Relaxed structures: Ag(111) on BaO-ended BaZrO3(001) (cubic perovskite structure)

The metal film is strained to fit the substrate, and the learned potential PET-MAD placed it. DFT then relaxed the substrate's upper half and the film's two nearest planes, with the rest of the film rigid.

The substrate's slab alone (10 Ba, 30 O and 10 Zr atoms), relaxed in r2SCAN+rVV10:
50
Lattice="4.1933 4.1933 0 -12.5798 8.3866 0 0 0 27.4015" pbc="T T F"
Zr -2.096 2.097 5.516
O 0 2.097 5.502
Zr 2.097 2.097 5.516
O -6.29 4.193 5.5
O -2.097 4.193 5.5
O 2.096 4.193 5.5
O -8.387 6.29 5.502
Zr -6.29 6.29 5.516
O -4.193 6.29 5.502
Zr -2.096 6.29 5.516
O 0 6.29 5.502
O -10.483 8.386 5.5
O -6.29 8.386 5.5
O -8.387 10.483 5.502
Zr -6.29 10.483 5.516
Ba 0 0 7.491
O -2.097 2.097 7.491
O 2.097 2.097 7.491
Ba -4.193 4.193 7.491
Ba 0 4.193 7.491
O -6.29 6.29 7.491
O -2.097 6.29 7.491
Ba -8.387 8.387 7.491
Ba -4.193 8.387 7.491
O -6.29 10.483 7.491
O 0 2.095 9.643
O -6.29 4.193 9.643
O -2.096 4.193 9.643
O 2.097 4.193 9.643
O -8.386 6.289 9.643
O -4.193 6.289 9.643
O 0 6.288 9.643
O -10.483 8.386 9.643
O -6.29 8.386 9.643
O -8.386 10.482 9.643
Zr -2.098 2.101 9.67
Zr 2.095 2.1 9.67
Zr -6.291 6.294 9.67
Zr -2.098 6.294 9.67
Zr -6.291 10.487 9.67
Ba -0.007 0.019 11.555
Ba -4.2 4.212 11.556
Ba -0.006 4.212 11.555
Ba -8.393 8.405 11.556
Ba -4.2 8.405 11.556
O -2.091 2.08 11.696
O -6.284 6.273 11.696
O -2.091 6.274 11.696
O -10.477 10.467 11.696
O -6.284 10.467 11.696

The strained film alone (48 Ag atoms), relaxed in r2SCAN+rVV10:
48
Lattice="4.1933 4.1933 0 -12.5798 8.3866 0 0 0 27.4015" pbc="T T F"
Ag 1.038 1.043 13.967
Ag -1.757 1.742 13.967
Ag 3.135 3.14 13.967
Ag 0.339 3.839 13.967
Ag -2.456 4.538 13.967
Ag -5.252 5.236 13.967
Ag -8.047 5.935 13.967
Ag -0.359 6.634 13.967
Ag -3.155 7.333 13.967
Ag -5.951 8.032 13.967
Ag -8.746 8.731 13.967
Ag -6.649 10.827 13.967
Ag -0.553 0.544 16.285
Ag 1.544 2.641 16.285
Ag -1.252 3.34 16.285
Ag -4.047 4.039 16.285
Ag -6.843 4.738 16.285
Ag 0.845 5.437 16.285
Ag -1.951 6.136 16.285
Ag -4.746 6.834 16.285
Ag -7.542 7.533 16.285
Ag -10.337 8.232 16.285
Ag -5.445 9.63 16.285
Ag -8.241 10.329 16.285
Ag -0.024 2.138 18.603
Ag -2.82 2.837 18.603
Ag 2.073 4.235 18.603
Ag -0.723 4.934 18.603
Ag -3.518 5.632 18.603
Ag -6.314 6.331 18.603
Ag -9.109 7.03 18.603
Ag -1.422 7.729 18.603
Ag -4.217 8.428 18.603
Ag -7.013 9.127 18.603
Ag -9.808 9.826 18.603
Ag -7.712 11.922 18.603
Ag -1.655 1.672 20.956
Ag 0.442 3.769 20.956
Ag -2.354 4.468 20.956
Ag -5.149 5.167 20.956
Ag -7.945 5.865 20.956
Ag -0.257 6.564 20.956
Ag -3.052 7.263 20.956
Ag -5.848 7.962 20.956
Ag -8.643 8.661 20.956
Ag -11.439 9.36 20.956
Ag -6.547 10.758 20.956
Ag -9.342 11.456 20.956
